Relaxed structures from a DFT study of an O vacancy holding one H in amorphous In-Ga-Zn oxide (In:Ga:Zn = 5:1:3)

They can include metastable forms and reference structures, such as a clean host or a free molecule. Learned potentials proposed many of the starting structures, and made any amorphous part.

A periodic cell (Ga8HIn40O95Zn24, charge +1), relaxed in r2SCAN:
168
Lattice="12.8931 0 0 0 12.8931 0 0 0 12.8931" pbc="T T T"
O 7.675 3.079 0.171
O 4.149 9.987 0.185
O 7.294 10.733 0.245
Zn 9.255 1.878 0.413
Zn 11.196 6.606 0.434
O 5.878 7.889 0.358
O 12.023 8.434 0.44
In 1.413 4.661 0.716
O 12.393 3.063 0.91
In 6.246 1.639 0.999
O 4.307 2.622 0.954
O 3.268 5.824 0.985
O 9.058 8.38 1.004
In 3.85 7.85 1.162
Zn 0.661 7.743 1.3
O 8.262 0.645 1.489
O 12.719 5.837 1.528
Zn 1.005 11.781 1.537
O 9.752 5.668 1.554
Zn 7.175 8.896 1.649
O 6.196 5.42 1.662
In 10.831 9.776 1.681
Zn 4.507 11.202 1.693
O 1.25 0.782 1.899
In 7.988 4.261 1.909
O 5.509 12.82 1.919
Zn 2.882 1.803 2.032
O 9.69 2.929 2.096
Ga 12.583 1.695 2.233
In 4.387 4.386 2.185
In 7.518 11.689 2.176
O 2.314 3.679 2.369
In 11.283 4.316 2.406
Ga 9.33 7.208 2.477
O 2.068 8.115 2.468
O 12.597 10.728 2.547
O 2.71 11.236 2.546
O 6.004 10.195 2.591
O 11.271 0.507 2.736
O 6.466 2.879 2.845
O 9.315 10.693 2.833
O 4.659 7.854 3.112
O 7.81 7.846 3.271
O 10.723 8.082 3.304
In 9.273 1.189 3.393
O 12.54 2.959 3.628
In 6.212 6.531 3.562
In 1.48 9.819 3.631
O 3.74 1.379 3.763
Zn 1.263 4.11 3.869
O 7.833 5.142 3.898
O 7.429 0.002 4.022
Zn 5.564 0.481 3.983
O 4.502 5.303 4.167
O 10.905 5.297 4.216
In 2.898 7.062 4.228
In 11.674 11.963 4.299
In 2.787 12.449 4.276
Zn 9.35 9.372 4.381
In 5.214 9.612 4.441
O 1.159 5.855 4.595
In 12.139 6.876 4.568
In 7.05 3.272 4.837
O 0.442 8.51 4.771
O 3.166 9.17 4.927
O 0.981 11.502 4.948
O 9.063 2.628 4.975
O 4.642 11.644 4.965
O 9.83 12.892 5.128
O 7.4 9.97 5.199
O 10.841 10.294 5.295
Zn 10.336 4.016 5.508
Zn 8.441 5.96 5.533
Zn 0.039 2.391 5.591
O 1.739 3.259 5.589
O 5.938 7.669 5.636
In 3.638 2.34 5.699
In 8.077 11.865 5.742
O 5.755 1.877 5.788
O 12.285 0.605 5.851
O 8.863 7.746 6.147
O 2.838 0.46 6.212
In 12.39 9.422 6.342
O 6.866 4.775 6.362
O 3.118 6.716 6.364
Zn 2.037 5.019 6.534
In 5.04 5.886 6.473
Ga 7.291 8.654 6.49
In 10.329 1.242 6.747
O 11.744 7.372 6.696
O 11.516 3.074 6.78
Zn 2.925 8.657 6.807
O 3.933 4.016 6.913
O 9.548 5.104 6.94
In 0.939 12.591 6.956
In 4.231 11.863 7.143
O 6.435 12.113 7.132
O 9.055 11.681 7.637
O 8.558 1.96 7.739
O 1.176 8.732 7.666
O 4.321 9.751 7.659
O 12.475 11.045 7.669
In 6.477 1.285 7.778
In 9.946 7.139 7.899
In 8.024 4.214 8.098
O 0.891 5.117 8.138
Zn 11.891 4.245 8.231
O 7.248 9.197 8.224
O 2.308 11.636 8.249
O 1.087 1.301 8.395
In 0.109 7.052 8.406
O 4.584 0.604 8.541
Ga 4.656 3.985 8.621
O 5.23 5.741 8.583
In 10.649 10.959 8.717
O 10.991 0.787 8.829
O 6.276 3.156 8.92
In 7.371 11.225 8.884
Zn 2.848 1.172 9.125
O 11.274 5.861 9.125
O 8.367 6.288 9.113
O 10.626 8.862 9.057
In 1.055 10.241 9.181
Ga 12.581 1.467 9.507
Ga 4.443 9.637 9.458
O 3.322 3.217 9.62
Zn 7.248 7.815 9.608
O 7.192 0.333 9.655
In 9.097 1.186 9.795
O 12.536 3.277 9.947
O 8.757 3.457 10.049
In 1.57 4.37 10.072
O 2.678 6.241 10.201
O 0.345 8.217 10.21
O 5.575 10.973 10.232
Zn 4.592 6.343 10.293
O 5.294 8.187 10.308
O 2.795 9.736 10.37
O 12.222 10.805 10.358
O 9.463 11.79 10.389
Zn 5.295 0.229 10.464
In 9.686 5.36 10.642
O 3.304 0.773 11.066
In 6.937 3.576 11.146
O 7.913 8.994 11.085
O 12.838 0.728 11.214
Ga 1.613 7.304 11.169
In 11.431 8.949 11.168
H 12.443 6.017 11.296
O 5.19 4.751 11.457
O 0.452 5.805 11.591
O 10.472 7.094 11.601
In 11.254 12.309 11.565
Zn 1.688 0.135 11.683
O 10.209 1.373 11.718
O 5.792 1.777 11.667
In 3.901 2.804 11.744
In 11.42 3.285 11.87
O 7.889 5.748 11.855
In 5.988 9.584 11.928
Zn 8.746 10.662 11.892
O 1.96 3.535 11.985
Zn 8.584 7.549 12.228
Ga 2.553 10.02 12.175
O 10.589 10.63 12.61
O 1.415 11.361 12.585
Zn 6.129 6.016 12.705
O 2.081 8.243 12.659

A periodic cell (Ga8HIn40O95Zn24, charge +1), relaxed in HSE06:
168
Lattice="12.8931 0 0 0 12.8931 0 0 0 12.8931" pbc="T T T"
O 7.681 3.079 0.182
O 4.149 9.977 0.186
O 7.285 10.698 0.264
Zn 9.267 1.857 0.417
O 5.851 7.864 0.375
Zn 11.15 6.631 0.464
O 12.007 8.443 0.452
In 1.335 4.653 0.674
In 6.267 1.635 0.915
O 12.342 3.086 0.872
O 3.181 5.87 0.944
O 4.336 2.648 0.973
O 9.063 8.372 1.01
In 3.819 7.876 1.158
Zn 0.655 7.736 1.295
O 8.281 0.615 1.473
O 12.688 5.839 1.522
O 9.722 5.662 1.59
Zn 1.028 11.801 1.569
O 1.231 0.835 1.723
O 6.169 5.303 1.675
Zn 7.152 8.893 1.659
In 10.84 9.795 1.672
Zn 4.518 11.206 1.698
O 5.531 12.84 1.843
Zn 2.877 1.806 2.041
In 7.987 4.2 1.958
O 9.695 2.917 2.105
In 4.259 4.461 2.106
Ga 12.578 1.713 2.186
In 7.51 11.684 2.181
O 2.257 3.683 2.314
In 11.267 4.321 2.406
Ga 9.3 7.22 2.49
O 2.054 8.149 2.461
O 5.991 10.204 2.623
O 12.603 10.748 2.556
O 2.734 11.268 2.576
O 11.287 0.53 2.756
O 9.316 10.697 2.79
O 6.595 2.669 2.942
O 4.642 7.828 3.094
O 7.732 7.773 3.225
O 10.674 8.093 3.336
In 9.261 1.177 3.395
In 6.162 6.471 3.53
O 12.554 2.965 3.588
In 1.479 9.839 3.645
Zn 5.719 0.874 3.74
O 3.762 1.37 3.758
Zn 1.26 4.13 3.855
O 7.791 5.105 3.916
O 7.427 12.885 4.007
O 4.439 5.291 4.096
O 10.929 5.297 4.214
In 2.872 7.058 4.214
In 11.708 12.003 4.311
In 2.936 12.394 4.34
In 5.193 9.547 4.444
Zn 9.4 9.46 4.378
O 1.141 5.876 4.573
In 12.121 6.894 4.574
O 0.396 8.536 4.745
In 7.11 3.285 4.914
O 3.127 9.102 4.912
O 1.041 11.539 4.937
O 9.101 2.626 4.982
O 9.818 0.009 5.145
O 4.615 11.459 5.115
O 7.507 9.971 5.193
O 10.898 10.341 5.286
Zn 10.356 4.035 5.52
Zn 8.404 5.969 5.548
Zn 0.047 2.392 5.556
O 1.758 3.26 5.557
O 5.936 7.699 5.635
In 3.652 2.337 5.699
In 8.047 11.893 5.749
O 5.773 1.931 5.816
O 12.301 0.607 5.852
O 2.885 0.47 6.229
O 8.851 7.718 6.193
O 3.125 6.697 6.349
In 12.397 9.425 6.345
O 6.848 4.815 6.389
Zn 2.054 5.002 6.538
In 5.039 5.924 6.505
Ga 7.313 8.677 6.484
In 10.332 1.268 6.734
O 11.741 7.385 6.699
O 11.54 3.078 6.767
Zn 2.92 8.646 6.808
O 3.942 4.02 6.9
O 9.521 5.087 6.939
In 0.963 12.586 6.935
In 4.238 11.825 7.192
O 6.444 12.133 7.151
O 9.046 11.636 7.639
O 8.549 1.958 7.733
O 1.163 8.722 7.67
O 4.299 9.717 7.708
O 12.473 11.042 7.67
In 6.47 1.285 7.797
In 9.948 7.12 7.905
In 8.02 4.219 8.115
O 0.907 5.131 8.147
Zn 11.925 4.23 8.239
O 7.226 9.208 8.219
O 2.299 11.611 8.222
O 1.097 1.267 8.397
In 0.096 7.049 8.404
O 4.591 0.578 8.57
Ga 4.658 3.98 8.607
O 5.21 5.74 8.593
In 10.64 10.923 8.704
O 10.98 0.829 8.812
O 6.275 3.162 8.909
In 7.368 11.228 8.879
Zn 2.854 1.17 9.148
O 11.272 5.85 9.105
O 8.377 6.284 9.125
O 10.612 8.845 9.065
In 1.053 10.239 9.167
Ga 12.588 1.453 9.496
Ga 4.439 9.62 9.494
O 3.33 3.228 9.62
Zn 7.259 7.832 9.602
O 7.208 0.327 9.662
In 9.1 1.186 9.779
O 12.568 3.263 9.945
O 8.735 3.459 10.049
In 1.586 4.372 10.072
O 2.673 6.237 10.222
O 0.338 8.191 10.204
O 5.585 10.956 10.249
Zn 4.585 6.333 10.309
O 5.292 8.177 10.339
O 12.224 10.774 10.347
O 2.781 9.753 10.375
O 9.478 11.778 10.38
Zn 5.298 0.224 10.47
In 9.694 5.362 10.643
O 3.291 0.803 11.097
O 7.907 8.987 11.099
O 12.824 0.698 11.19
In 6.947 3.6 11.156
Ga 1.608 7.304 11.175
In 11.439 8.936 11.162
H 12.443 6.005 11.351
O 5.201 4.746 11.476
In 11.251 12.292 11.53
O 0.46 5.802 11.611
O 10.48 7.092 11.601
O 10.206 1.373 11.701
O 5.797 1.799 11.652
In 3.906 2.816 11.749
Zn 1.674 0.187 11.77
In 11.388 3.289 11.827
O 7.894 5.743 11.851
In 5.99 9.56 11.942
Zn 8.748 10.65 11.906
O 1.976 3.545 11.977
Zn 8.594 7.547 12.231
Ga 2.55 10.035 12.176
O 2.065 8.264 12.649
O 10.598 10.635 12.6
O 1.442 11.378 12.614
Zn 6.16 5.998 12.742

A periodic cell (Ga8HIn40O95Zn24, charge +1), relaxed in r2SCAN:
168
Lattice="12.8931 0 0 0 12.8931 0 0 0 12.8931" pbc="T T T"
O 7.795 3.088 0.143
O 7.238 10.927 0.12
O 4.095 9.985 0.205
Zn 11.493 6.463 0.271
Zn 9.458 1.811 0.386
O 5.853 7.89 0.372
O 12.026 8.403 0.453
In 6.342 1.612 0.865
In 1.371 4.796 0.854
O 4.32 2.602 0.955
O 3.292 5.815 1.006
O 8.912 8.476 0.991
O 12.492 3.269 1.108
In 3.841 7.853 1.194
O 8.308 0.644 1.44
Zn 0.618 7.833 1.439
O 9.783 5.645 1.451
Zn 0.964 11.864 1.585
O 6.21 5.342 1.695
In 10.832 9.781 1.668
Zn 4.504 11.246 1.664
O 1.149 0.898 1.76
Zn 7.07 8.786 1.762
O 5.52 12.857 1.84
In 8.014 4.201 1.918
Zn 2.838 1.818 2.023
O 12.698 5.97 2.034
In 7.532 11.674 2.115
O 9.722 2.917 2.162
In 4.37 4.366 2.189
Ga 12.502 1.757 2.348
Ga 9.366 7.225 2.3
O 2.305 3.694 2.401
In 11.213 4.388 2.512
O 2.103 8.12 2.526
O 5.993 10.2 2.549
O 2.701 11.296 2.532
O 12.603 10.733 2.554
O 9.318 10.688 2.839
O 11.27 0.525 2.884
O 6.522 2.714 2.913
O 4.721 7.815 3.123
O 10.714 8.091 3.219
O 7.858 7.69 3.265
In 9.251 1.151 3.406
In 6.226 6.434 3.649
Zn 5.699 0.876 3.717
O 3.748 1.424 3.742
In 1.521 9.848 3.672
O 12.462 3.022 3.763
Zn 1.25 4.091 3.915
O 7.853 5.041 3.916
O 7.411 12.877 3.968
O 4.469 5.253 4.173
O 10.747 5.407 4.328
In 2.941 7.011 4.265
In 11.664 11.936 4.345
In 2.903 12.454 4.285
In 12.231 6.866 4.359
Zn 9.394 9.332 4.368
In 5.203 9.585 4.423
O 1.193 5.832 4.687
O 0.413 8.54 4.75
In 7.13 3.275 4.917
O 3.159 9.082 4.943
O 1.028 11.548 4.937
O 9.141 2.575 5.059
O 4.579 11.497 5.051
Zn 8.909 6.068 5.17
O 7.329 9.924 5.15
O 9.767 12.818 5.168
O 10.854 10.265 5.307
O 1.755 3.246 5.615
Zn 10.419 3.972 5.599
O 5.941 7.563 5.631
In 3.666 2.344 5.729
Zn 0.078 2.375 5.735
In 8.001 11.818 5.709
O 5.776 1.88 5.776
O 12.242 0.606 5.864
O 8.954 7.84 5.988
O 2.858 0.459 6.205
O 6.753 4.681 6.422
O 3.121 6.678 6.43
Ga 7.301 8.57 6.408
In 12.356 9.352 6.376
Zn 2.006 5.001 6.595
In 5.03 5.851 6.58
In 10.261 1.237 6.716
O 11.784 7.312 6.689
Zn 2.897 8.61 6.827
O 11.525 3.046 6.912
O 9.507 5.162 6.866
In 0.937 12.584 6.906
O 3.89 3.979 7.011
O 6.397 12.105 7.088
In 4.213 11.85 7.152
O 1.158 8.719 7.724
O 4.178 9.769 7.736
O 12.483 11.035 7.655
O 8.987 11.571 7.673
In 6.468 1.276 7.772
O 8.54 1.94 7.808
In 9.937 7.2 7.786
In 7.99 4.303 8.059
O 7.12 9.126 8.125
O 1.088 1.465 8.205
O 0.834 5.086 8.211
Zn 11.804 4.262 8.334
O 2.254 11.804 8.375
O 4.571 0.632 8.499
In 0.064 7.043 8.473
Ga 4.647 3.936 8.704
O 5.136 5.721 8.701
In 10.658 11.001 8.737
O 10.976 0.724 8.757
In 7.242 11.114 8.802
O 8.271 6.473 8.933
O 6.284 3.135 8.976
O 10.654 8.872 9.016
Zn 2.789 1.078 9.06
O 11.181 5.882 9.126
In 1.045 10.262 9.175
Ga 12.559 1.469 9.296
Ga 4.337 9.624 9.527
O 7.138 0.19 9.602
Zn 7.074 7.843 9.596
O 3.288 3.196 9.712
In 9.044 1.045 9.767
O 8.783 3.783 9.986
O 12.491 3.195 10.094
In 1.523 4.294 10.096
O 5.505 10.94 10.222
O 0.298 8.089 10.308
Zn 5.305 0.211 10.434
Zn 4.437 6.313 10.395
O 5.173 8.163 10.367
O 2.715 9.852 10.424
O 12.256 10.749 10.378
In 9.513 5.651 10.482
O 2.51 6.118 10.451
O 9.647 11.902 10.475
O 0.189 0.611 10.925
O 3.369 0.739 11.014
O 7.846 9.083 11.011
In 6.989 3.609 11.133
In 11.397 8.902 11.167
H 9.189 1.669 11.418
Ga 1.342 7.095 11.441
O 5.149 4.697 11.515
Zn 1.883 12.721 11.534
O 5.828 1.793 11.639
O 10.363 7.105 11.669
In 11.437 12.211 11.691
In 3.894 2.77 11.768
O 7.763 5.887 11.758
Zn 8.73 10.762 11.843
In 5.963 9.627 11.963
In 12.709 2.388 12.132
O 1.77 3.339 12.077
O 0.278 5.776 12.199
Zn 8.496 7.66 12.221
Ga 2.467 9.937 12.236
O 10.565 10.506 12.571
O 1.322 11.309 12.626
Zn 6.077 5.993 12.749
O 2.055 8.197 12.731
O 11.206 1.076 12.797

A periodic cell (Ga8HIn40O95Zn24, charge +1), relaxed in HSE06:
168
Lattice="12.8931 0 0 0 12.8931 0 0 0 12.8931" pbc="T T T"
O 7.242 10.912 0.131
O 7.793 3.092 0.154
O 4.1 9.985 0.202
Zn 11.467 6.474 0.278
Zn 9.457 1.816 0.408
O 5.839 7.891 0.373
O 12.022 8.404 0.468
In 6.347 1.62 0.876
In 1.354 4.784 0.85
O 4.326 2.626 0.959
O 3.26 5.84 0.992
O 8.916 8.484 0.996
O 12.477 3.253 1.102
In 3.838 7.864 1.198
Zn 0.627 7.804 1.431
O 8.311 0.643 1.453
O 9.799 5.652 1.458
Zn 0.984 11.866 1.602
O 6.208 5.32 1.699
In 10.844 9.79 1.667
Zn 4.512 11.25 1.666
O 1.154 0.903 1.793
Zn 7.063 8.783 1.768
O 5.528 12.869 1.835
In 8.007 4.182 1.945
Zn 2.85 1.833 2.047
In 4.334 4.413 2.147
O 12.707 5.957 2.073
In 7.541 11.674 2.114
O 9.721 2.929 2.18
Ga 9.367 7.233 2.293
Ga 12.514 1.768 2.37
O 2.296 3.708 2.389
In 11.211 4.39 2.518
O 2.107 8.129 2.529
O 5.999 10.213 2.557
O 12.602 10.746 2.563
O 2.711 11.291 2.556
O 9.322 10.68 2.825
O 11.268 0.547 2.899
O 6.586 2.68 2.931
O 4.732 7.827 3.117
O 7.849 7.66 3.249
O 10.712 8.091 3.217
In 9.243 1.154 3.418
In 6.214 6.426 3.643
Zn 5.72 0.881 3.716
In 1.522 9.845 3.68
O 3.75 1.406 3.757
O 12.471 3.042 3.761
Zn 1.262 4.11 3.92
O 7.834 5.037 3.928
O 7.427 12.856 3.968
O 4.446 5.271 4.124
O 10.755 5.415 4.33
In 12.247 6.86 4.331
In 2.954 7.016 4.263
In 11.671 11.954 4.349
In 2.908 12.445 4.3
Zn 9.432 9.341 4.365
In 5.201 9.589 4.414
O 1.207 5.851 4.693
O 0.391 8.547 4.735
In 7.137 3.271 4.932
O 3.161 9.068 4.94
O 1.039 11.548 4.939
O 9.137 2.574 5.061
Zn 8.915 6.093 5.147
O 4.557 11.472 5.071
O 7.309 9.929 5.154
O 9.767 12.829 5.187
O 10.879 10.286 5.302
O 1.764 3.245 5.61
Zn 10.398 3.986 5.609
O 5.957 7.532 5.629
In 3.665 2.331 5.734
Zn 0.074 2.388 5.732
In 8.009 11.811 5.71
O 5.775 1.883 5.777
O 12.253 0.608 5.864
O 8.96 7.86 5.984
O 2.858 0.455 6.211
O 6.725 4.651 6.439
O 3.144 6.673 6.423
Ga 7.299 8.568 6.395
In 12.36 9.35 6.367
Zn 2.015 5.003 6.596
In 5.036 5.85 6.596
In 10.269 1.249 6.718
O 11.782 7.33 6.7
Zn 2.896 8.604 6.829
O 11.519 3.058 6.907
O 9.469 5.176 6.852
In 0.932 12.579 6.903
O 3.893 3.967 7.006
O 6.401 12.112 7.07
In 4.211 11.845 7.154
O 1.149 8.714 7.73
O 12.474 11.023 7.654
O 8.976 11.519 7.676
In 6.471 1.266 7.767
O 8.541 1.908 7.81
In 9.936 7.2 7.771
O 4.155 9.781 7.755
In 7.971 4.327 8.064
O 7.085 9.127 8.105
O 1.085 1.445 8.212
O 0.841 5.105 8.225
Zn 11.823 4.256 8.35
O 2.238 11.801 8.365
O 4.577 0.611 8.493
In 0.043 7.048 8.478
Ga 4.656 3.915 8.692
O 5.131 5.7 8.701
In 10.649 10.962 8.728
O 10.979 0.734 8.75
In 7.213 11.102 8.772
O 8.268 6.503 8.913
O 6.285 3.113 8.969
O 10.653 8.859 9.026
Zn 2.794 1.05 9.057
O 11.163 5.88 9.109
In 1.045 10.263 9.161
Ga 12.562 1.457 9.3
Ga 4.327 9.622 9.541
O 7.132 0.157 9.585
Zn 7.066 7.867 9.592
In 9.039 0.993 9.743
O 3.303 3.197 9.72
O 8.748 3.843 9.976
O 12.516 3.188 10.089
In 1.545 4.279 10.083
O 5.504 10.923 10.229
O 0.295 8.058 10.313
Zn 5.31 0.208 10.434
Zn 4.434 6.295 10.393
O 5.159 8.158 10.371
O 2.701 9.863 10.424
O 12.27 10.735 10.377
In 9.491 5.693 10.463
O 2.506 6.09 10.485
O 9.661 11.883 10.46
O 0.187 0.61 10.932
O 3.372 0.749 11.016
O 7.835 9.094 11.011
In 6.997 3.581 11.134
In 11.418 8.9 11.171
H 9.107 1.711 11.34
O 5.176 4.682 11.519
Ga 1.342 7.084 11.453
Zn 1.882 12.734 11.543
O 5.831 1.79 11.655
O 10.369 7.121 11.651
In 11.429 12.209 11.662
In 3.905 2.768 11.769
O 7.777 5.924 11.754
Zn 8.738 10.75 11.85
In 5.965 9.624 11.967
In 12.698 2.392 12.123
O 1.761 3.339 12.071
O 0.27 5.8 12.248
Zn 8.512 7.684 12.22
Ga 2.473 9.938 12.236
O 10.585 10.513 12.567
O 1.358 11.321 12.646
O 11.164 1.096 12.709
O 2.055 8.204 12.727
Zn 6.113 5.991 12.755
